Relaxed structures from a DFT study of Be on Ga's site at the As core of the 30° Shockley partial in GaAs (F-43m)

They can include metastable forms and reference structures, such as a clean host or a free molecule. Learned potentials proposed many of the starting structures, and made any amorphous part.

The defect in the dipole's cell (As288BeGa287, charge -3), relaxed in r2SCAN:
576
Lattice="21.4436 -19.6645 0.9696 20.3312 19.6645 -0.8532 0 0 16.0337" pbc="T T T"
As 12.493 9.402 -0.358
Ga 28.729 10.247 -0.285
As 17.192 6.127 -0.185
As 24.153 6.127 -0.152
Ga 19.511 6.94 -0.152
Ga 26.458 6.949 -0.205
As 19.49 9.394 -0.162
As 26.432 9.396 -0.207
Ga 14.826 10.211 -0.232
Ga 21.808 10.213 -0.156
As 14.853 12.674 -0.204
Ga 17.248 3.671 -0.122
Ga 24.215 3.676 -0.099
As 21.814 12.665 -0.118
Ga 17.185 13.485 -0.13
Ga 24.129 13.489 -0.148
As 24.17 15.937 -0.072
Ga 15.189 0.392 0.035
As 17.246 15.941 -0.044
Ga 19.579 16.773 -0.016
As 12.951 -0.478 0.111
Ga 26.855 -2.858 0.237
As 10.666 -3.853 0.337
Ga 12.921 -2.947 0.262
As 29.293 -6.937 0.405
Ga 10.734 -6.243 0.448
As 31.64 -3.583 0.396
Ga 31.622 -6.067 0.497
As 8.402 -6.995 0.596
Ga 6.161 -2.916 0.69
Ga 33.998 -2.804 0.862
As 6.164 -0.445 0.923
Ga 3.929 0.418 0.983
As 41.19 -0.426 1.1
Ga 38.914 0.413 1.161
As 4.231 2.869 1.223
As 34.158 -0.361 1.279
Ga 6.609 3.642 1.316
As 6.646 6.116 1.393
Ga 34.488 3.753 1.507
As 34.526 6.194 1.536
Ga 8.988 6.914 1.568
Ga 11.326 10.249 1.619
As 11.426 2.785 1.693
As 32.187 3 1.675
As 13.687 6.119 1.722
Ga 29.909 7.006 1.672
As 29.895 9.439 1.692
As 9.582 -0.658 1.784
Ga 13.735 3.654 1.798
As 27.622 6.139 1.791
Ga 16.011 6.939 1.805
As 15.999 9.399 1.785
As 22.966 9.394 1.844
Ga 18.325 10.212 1.839
Ga 25.277 10.216 1.805
As 25.276 12.661 1.839
As 18.435 2.854 1.905
As 25.379 2.858 1.911
Ga 20.741 3.672 1.916
Ga 27.676 3.685 1.851
As 20.681 6.125 1.861
Ga 22.992 6.943 1.853
As 18.34 12.668 1.876
Ga 20.663 13.488 1.895
As 23.216 -0.42 2.049
As 30.038 -0.405 1.956
Ga 18.593 0.402 2.047
Ga 25.513 0.405 2.01
As 20.712 15.941 1.976
Ga 23.036 16.772 1.954
As 16.316 -0.425 2.069
Ga 11.768 0.353 2.062
As 18.726 -16.787 2.212
Ga 21.044 -15.961 2.185
As 21.04 -3.687 2.189
Ga 16.398 -2.88 2.191
Ga 23.35 -2.872 2.192
As 21.108 -13.503 2.257
Ga 16.5 -12.666 2.313
Ga 23.432 -12.689 2.273
As 16.502 -10.218 2.333
As 23.451 -10.23 2.296
Ga 18.811 -9.405 2.291
Ga 25.779 -9.423 2.347
As 18.789 -6.954 2.271
As 25.767 -6.962 2.313
Ga 14.162 -6.163 2.332
Ga 21.098 -6.14 2.257
As 14.115 -3.719 2.263
As 28.048 -3.678 2.286
Ga 30.369 -2.819 2.322
Ga 11.887 -9.448 2.44
As 11.879 -7.025 2.442
Ga 28.091 -6.137 2.382
Ga 9.604 -3.053 2.38
Ga 32.166 0.659 2.377
As 30.449 -10.266 2.49
As 32.791 -6.935 2.537
Ga 7.254 -6.176 2.618
As 7.267 -3.743 2.684
Ga 35.133 -6.151 2.759
As 35.187 -3.691 2.845
Ga 37.545 -2.89 2.941
Ga 7.507 0.324 2.881
As 2.788 -0.427 2.964
Ga 0.523 0.415 3.028
As 37.779 -0.436 3.152
Ga 35.501 0.369 3.248
As 7.816 2.776 3.308
As 35.613 2.859 3.463
Ga 10.187 3.557 3.638
As 10.167 6.056 3.599
Ga 33.379 7.006 3.562
Ga 31.082 3.856 3.691
As 31.05 6.269 3.681
Ga 12.489 6.923 3.7
As 12.494 9.403 3.65
Ga 28.74 10.241 3.718
As 14.938 2.847 3.841
As 28.839 2.867 3.843
As 17.193 6.127 3.824
Ga 26.464 6.958 3.801
As 19.492 9.395 3.845
As 26.436 9.404 3.799
Ga 14.825 10.219 3.777
As 14.846 12.683 3.807
As 21.913 2.854 3.934
Ga 17.248 3.67 3.889
Ga 24.213 3.675 3.909
As 24.159 6.128 3.856
Ga 19.511 6.941 3.858
Ga 21.81 10.215 3.853
As 21.819 12.667 3.887
Ga 17.181 13.489 3.884
Ga 24.136 13.493 3.858
As 24.177 15.942 3.93
Ga 15.12 0.393 4.039
Ga 22.049 0.401 4.044
Ga 28.909 0.386 3.981
As 17.236 15.945 3.977
Ga 19.571 16.774 3.999
As 12.852 -0.443 4.123
As 19.756 -0.417 4.065
As 26.624 -0.42 4.058
As 22.185 -16.787 4.181
Ga 17.578 -15.962 4.235
Ga 24.527 -15.966 4.202
As 17.565 -3.687 4.209
As 24.527 -3.693 4.222
Ga 19.864 -2.87 4.181
As 17.64 -13.503 4.301
As 24.59 -13.506 4.278
Ga 19.953 -12.685 4.27
As 19.966 -10.228 4.295
Ga 15.346 -9.403 4.349
Ga 22.284 -9.414 4.296
As 15.324 -6.959 4.336
As 22.265 -6.958 4.273
Ga 17.624 -6.138 4.276
Ga 24.585 -6.148 4.3
Ga 12.947 -2.902 4.257
Ga 26.844 -2.865 4.255
Ga 26.933 -12.715 4.359
As 13.044 -10.226 4.437
As 26.956 -10.243 4.364
As 29.297 -6.938 4.412
Ga 10.72 -6.197 4.442
As 10.687 -3.774 4.436
As 31.656 -3.583 4.402
Ga 29.287 -9.416 4.467
Ga 31.627 -6.068 4.503
As 8.402 -6.988 4.603
Ga 6.159 -2.873 4.725
Ga 34.038 -2.844 4.857
As 6.279 -0.423 4.898
Ga 4.011 0.398 4.944
Ga 32.25 0.655 4.862
As 41.147 -0.425 5.138
Ga 38.864 0.412 5.208
As 4.248 2.858 5.221
As 34.371 -0.429 5.278
Ga 6.632 3.606 5.316
As 6.657 6.093 5.393
Ga 34.509 3.761 5.487
As 34.533 6.201 5.546
As 32.225 2.98 5.64
Ga 8.994 6.907 5.569
Ga 11.327 10.249 5.627
As 9.439 -0.584 5.688
As 11.419 2.775 5.713
As 13.686 6.119 5.731
Ga 29.904 7.023 5.712
As 29.892 9.455 5.717
Ga 13.721 3.651 5.81
Ga 27.667 3.693 5.83
As 27.618 6.147 5.801
Ga 16.009 6.939 5.812
As 16.001 9.399 5.791
Ga 18.327 10.211 5.847
Ga 25.278 10.219 5.815
As 25.277 12.665 5.848
As 30.238 -0.348 5.95
As 18.432 2.857 5.916
As 25.373 2.859 5.92
Ga 20.74 3.671 5.927
As 20.682 6.125 5.869
Ga 22.993 6.944 5.86
As 22.967 9.395 5.852
As 18.346 12.666 5.882
Ga 20.669 13.488 5.901
Ga 18.572 0.404 6.049
Ga 25.476 0.405 6.048
As 20.723 15.942 5.981
Ga 23.048 16.776 5.96
As 16.285 -0.418 6.068
As 23.188 -0.422 6.076
Ga 11.609 0.318 6.112
As 18.716 -16.788 6.225
Ga 21.038 -15.962 6.196
As 21.031 -3.686 6.204
Ga 16.39 -2.87 6.204
Ga 23.341 -2.874 6.205
As 21.106 -13.504 6.267
Ga 16.505 -12.66 6.321
Ga 23.432 -12.687 6.282
As 16.502 -10.212 6.347
As 23.454 -10.227 6.303
Ga 18.81 -9.401 6.303
As 25.777 -6.955 6.319
As 18.784 -6.95 6.286
Ga 14.152 -6.14 6.34
Ga 21.094 -6.139 6.27
As 14.102 -3.693 6.279
As 28.072 -3.66 6.29
Ga 30.398 -2.782 6.32
Ga 25.783 -9.418 6.353
As 11.861 -6.986 6.448
Ga 28.104 -6.124 6.388
As 30.452 -10.271 6.495
Ga 11.879 -9.418 6.452
As 32.788 -6.935 6.548
Ga 9.548 -2.867 6.461
Ga 7.252 -6.165 6.63
As 7.262 -3.734 6.701
Ga 35.129 -6.148 6.779
As 35.175 -3.688 6.881
As 2.843 -0.423 6.94
Ga 37.53 -2.879 6.963
Ga 7.613 0.31 6.995
Ga 0.572 0.413 7.016
As 37.701 -0.418 7.208
Ga 35.409 0.446 7.337
As 7.81 2.788 7.342
As 35.599 2.905 7.481
Ga 10.172 3.573 7.641
As 10.168 6.067 7.609
Ga 33.372 7.01 7.571
Ga 31.083 3.74 7.677
As 31.07 6.191 7.679
Ga 12.49 6.928 7.708
As 12.497 9.406 7.658
Ga 28.732 10.265 7.73
As 28.811 2.891 7.841
As 17.191 6.129 7.833
Ga 26.46 6.956 7.813
As 26.434 9.406 7.81
Ga 14.829 10.215 7.785
As 14.857 12.677 7.814
Ga 28.995 0.446 7.913
As 14.93 2.848 7.851
As 21.91 2.853 7.945
Ga 17.239 3.671 7.898
Ga 24.213 3.677 7.92
As 24.154 6.13 7.866
Ga 19.509 6.941 7.867
As 19.492 9.396 7.855
Ga 21.81 10.216 7.862
As 21.82 12.669 7.897
Ga 17.19 13.488 7.889
Ga 24.137 13.496 7.87
As 24.176 15.946 7.944
As 26.696 -0.408 8.033
As 17.256 15.943 7.976
Ga 19.594 16.774 8.006
As 12.827 -0.43 8.139
As 19.719 -0.416 8.082
Ga 15.095 0.393 8.052
Ga 22.017 0.4 8.062
As 22.197 -16.788 8.182
Ga 17.581 -15.958 8.25
Ga 24.538 -15.969 8.197
As 17.545 -3.681 8.227
As 24.538 -3.687 8.226
Ga 19.848 -2.869 8.194
As 17.641 -13.5 8.311
As 24.595 -13.508 8.281
Ga 19.955 -12.684 8.279
As 19.971 -10.227 8.302
Ga 22.288 -9.412 8.303
As 22.272 -6.956 8.279
As 15.305 -6.948 8.348
Ga 17.609 -6.133 8.287
Ga 24.592 -6.144 8.305
Ga 12.925 -2.881 8.284
Ga 26.856 -2.857 8.254
Ga 26.939 -12.717 8.352
As 26.957 -10.245 8.366
Ga 15.334 -9.396 8.359
As 29.295 -6.94 8.421
As 31.641 -3.585 8.413
As 13.027 -10.208 8.453
Ga 29.288 -9.419 8.472
Ga 10.708 -6.154 8.459
Ga 31.622 -6.069 8.514
As 10.659 -3.731 8.472
As 8.398 -6.971 8.615
Ga 6.159 -2.875 8.75
Ga 33.999 -2.806 8.88
As 6.265 -0.418 8.932
Ga 4.002 0.406 8.958
As 41.21 -0.427 9.133
Ga 38.929 0.41 9.187
As 4.243 2.866 9.228
As 34.158 -0.363 9.298
Ga 6.618 3.644 9.315
As 6.651 6.119 9.402
Ga 34.489 3.753 9.523
As 34.528 6.194 9.552
Ga 8.992 6.915 9.576
Ga 11.329 10.25 9.636
As 11.409 2.783 9.719
As 32.188 3 9.692
As 13.684 6.12 9.74
Ga 29.91 7.02 9.689
As 29.891 9.457 9.711
As 9.43 -0.585 9.807
Ga 13.711 3.652 9.818
As 27.624 6.147 9.808
Ga 16.007 6.939 9.822
As 16.001 9.4 9.803
Ga 25.276 10.22 9.825
As 18.422 2.854 9.925
As 25.381 2.861 9.927
Ga 20.732 3.669 9.936
Ga 27.677 3.691 9.867
As 20.677 6.123 9.879
Ga 22.989 6.943 9.871
As 22.966 9.394 9.862
Ga 18.326 10.214 9.857
As 18.347 12.672 9.894
As 25.275 12.665 9.859
Ga 20.672 13.493 9.913
As 30.039 -0.406 9.971
Ga 25.514 0.407 10.025
As 20.733 15.947 10
Ga 23.066 16.778 9.984
As 16.233 -0.414 10.102
As 23.216 -0.42 10.063
Ga 11.595 0.331 10.138
Ga 18.534 0.4 10.071
As 18.732 -16.789 10.229
Ga 21.051 -15.964 10.199
As 21.038 -3.687 10.204
Ga 16.361 -2.866 10.226
Ga 23.349 -2.872 10.208
As 21.113 -13.506 10.273
Ga 16.501 -12.664 10.328
Ga 23.437 -12.692 10.287
As 16.503 -10.216 10.347
As 23.454 -10.232 10.311
Ga 18.812 -9.404 10.307
As 18.787 -6.952 10.286
As 25.77 -6.964 10.326
Ga 21.098 -6.14 10.273
As 14.066 -3.68 10.312
As 28.05 -3.68 10.301
Ga 30.37 -2.819 10.338
Ga 25.782 -9.424 10.357
Ga 14.132 -6.126 10.355
Ga 28.093 -6.138 10.397
Ga 32.166 0.66 10.392
As 30.452 -10.265 10.505
Ga 11.863 -9.374 10.47
As 11.827 -6.928 10.488
Ga 9.558 -2.869 10.548
As 32.793 -6.934 10.554
Ga 7.25 -6.167 10.65
As 7.267 -3.74 10.717
Ga 35.135 -6.15 10.776
As 35.19 -3.691 10.862
Ga 37.55 -2.891 10.958
As 2.871 -0.419 10.979
Ga 0.582 0.41 11.049
Ga 7.572 0.362 10.974
As 37.782 -0.437 11.17
Ga 35.503 0.368 11.264
As 7.784 2.821 11.342
As 35.617 2.857 11.476
Ga 10.154 3.572 11.64
As 10.163 6.068 11.62
Ga 33.376 7.014 11.568
Ga 31.083 3.859 11.705
As 31.05 6.272 11.695
Ga 12.487 6.923 11.718
As 12.494 9.404 11.669
Ga 28.742 10.255 11.74
As 17.185 6.121 11.842
Ga 26.465 6.963 11.819
As 26.438 9.411 11.818
Ga 14.825 10.218 11.794
As 14.848 12.683 11.824
As 14.915 2.84 11.861
As 21.913 2.854 11.948
As 28.84 2.868 11.858
Ga 17.233 3.662 11.91
Ga 24.214 3.676 11.925
As 24.16 6.13 11.872
Ga 19.505 6.937 11.876
As 19.491 9.393 11.863
Ga 21.81 10.216 11.871
As 21.824 12.67 11.907
Ga 17.183 13.489 11.901
Ga 24.142 13.497 11.884
Ga 28.91 0.387 11.995
As 17.241 15.946 11.994
As 24.204 15.949 11.966
Ga 19.577 16.774 12.014
As 19.75 -0.418 12.066
As 26.627 -0.42 12.071
Ga 15.027 0.386 12.101
Ga 22.044 0.401 12.052
As 22.197 -16.788 12.195
Ga 17.582 -15.964 12.25
Ga 24.537 -15.969 12.207
As 17.562 -3.688 12.219
As 24.53 -3.695 12.235
Ga 19.861 -2.871 12.194
As 12.725 -0.442 12.212
As 17.643 -13.505 12.314
As 24.595 -13.508 12.293
Ga 19.957 -12.687 12.284
As 19.969 -10.23 12.307
Ga 22.287 -9.415 12.31
As 15.316 -6.954 12.34
As 22.268 -6.96 12.286
Ga 24.587 -6.15 12.314
Ga 17.618 -6.138 12.287
Ga 12.859 -2.897 12.325
Ga 26.846 -2.866 12.269
Ga 26.933 -12.704 12.363
As 13.04 -10.216 12.435
As 26.956 -10.235 12.377
Ga 15.344 -9.397 12.359
As 29.298 -6.936 12.428
As 31.656 -3.582 12.418
Ga 29.289 -9.414 12.481
Ga 10.669 -6.055 12.513
Ga 31.628 -6.067 12.519
As 8.396 -6.975 12.635
As 10.561 -3.612 12.654
Ga 6.215 -2.918 12.8
Ga 34.037 -2.844 12.872
As 6.354 -0.445 12.941
Ga 32.249 0.656 12.876
Ga 4.07 0.407 12.991
As 41.165 -0.424 13.144
Ga 38.877 0.413 13.219
As 4.251 2.87 13.241
As 34.369 -0.429 13.292
Ga 6.61 3.668 13.326
As 6.648 6.134 13.413
Ga 34.509 3.759 13.496
As 34.535 6.198 13.548
Ga 8.991 6.921 13.586
Ga 11.327 10.253 13.645
As 11.367 2.75 13.736
As 32.226 2.98 13.654
Ga 29.904 7.02 13.727
As 29.892 9.45 13.732
Ga 13.696 3.622 13.829
Ga 27.668 3.692 13.845
As 13.67 6.097 13.751
As 27.618 6.145 13.816
Ga 15.998 6.925 13.83
As 15.994 9.389 13.808
Ga 25.281 10.223 13.834
As 18.434 2.854 13.929
As 25.374 2.858 13.935
Ga 20.741 3.671 13.942
As 20.682 6.125 13.885
Ga 22.994 6.945 13.876
As 22.969 9.396 13.87
Ga 18.322 10.205 13.864
As 18.343 12.662 13.899
As 25.283 12.669 13.872
Ga 20.667 13.487 13.918
As 30.238 -0.348 13.966
As 20.721 15.941 13.999
Ga 23.047 16.773 13.98
As 16.303 -0.428 14.066
As 23.192 -0.424 14.082
Ga 18.584 0.401 14.053
Ga 25.479 0.404 14.059
As 18.721 -16.787 14.24
Ga 21.044 -15.963 14.21
As 21.037 -3.689 14.212
Ga 16.391 -2.881 14.218
Ga 23.345 -2.876 14.217
As 21.108 -13.505 14.282
Ga 16.506 -12.663 14.331
Ga 23.434 -12.688 14.296
As 23.455 -10.228 14.32
Ga 18.813 -9.405 14.314
As 18.787 -6.954 14.293
As 25.777 -6.954 14.336
Ga 21.097 -6.142 14.282
As 14.107 -3.71 14.287
As 28.072 -3.66 14.307
Ga 30.398 -2.782 14.336
Ga 11.548 0.314 14.276
As 16.505 -10.216 14.353
Ga 25.783 -9.417 14.369
As 11.86 -6.998 14.439
Ga 14.151 -6.154 14.353
Ga 28.104 -6.123 14.404
As 30.451 -10.261 14.514
Ga 11.879 -9.425 14.45
As 32.788 -6.933 14.565
Ga 7.252 -6.138 14.66
As 7.391 -3.719 14.746
Be 9.53 -3.006 14.665
Ga 35.129 -6.147 14.795
As 35.173 -3.687 14.896
Ga 37.527 -2.878 14.975
As 2.85 -0.422 14.959
Ga 0.574 0.414 15.027
Ga 7.397 0.378 15.03
As 37.698 -0.416 15.214
As 9.51 -0.781 15.259
Ga 35.406 0.449 15.348
As 7.768 2.82 15.345
As 35.597 2.908 15.496
As 10.156 6.069 15.63
Ga 33.377 6.991 15.576
Ga 10.152 3.578 15.661
Ga 31.082 3.735 15.692
As 31.07 6.184 15.693
Ga 12.485 6.922 15.727
Ga 28.993 0.444 15.93
As 14.94 2.839 15.864
As 28.81 2.888 15.857
As 26.693 -0.409 16.049
As 21.914 2.852 15.959
As 19.742 -0.42 16.083
Ga 22.032 0.398 16.071
As 22.194 -16.787 16.202
Ga 24.533 -15.967 16.219
As 17.566 -3.693 16.228
As 24.537 -3.687 16.242
Ga 19.863 -2.872 16.204
Ga 17.58 -15.957 16.264
As 17.639 -13.499 16.325
As 24.592 -13.506 16.301
Ga 19.954 -12.684 16.294
As 19.97 -10.227 16.317
Ga 22.287 -9.412 16.32
As 22.271 -6.956 16.295
Ga 17.62 -6.144 16.297
Ga 24.591 -6.144 16.322
Ga 26.932 -12.707 16.379
As 13.037 -10.234 16.444
As 26.954 -10.237 16.39
Ga 15.342 -9.412 16.369
As 15.319 -6.967 16.351
Ga 29.286 -9.415 16.492
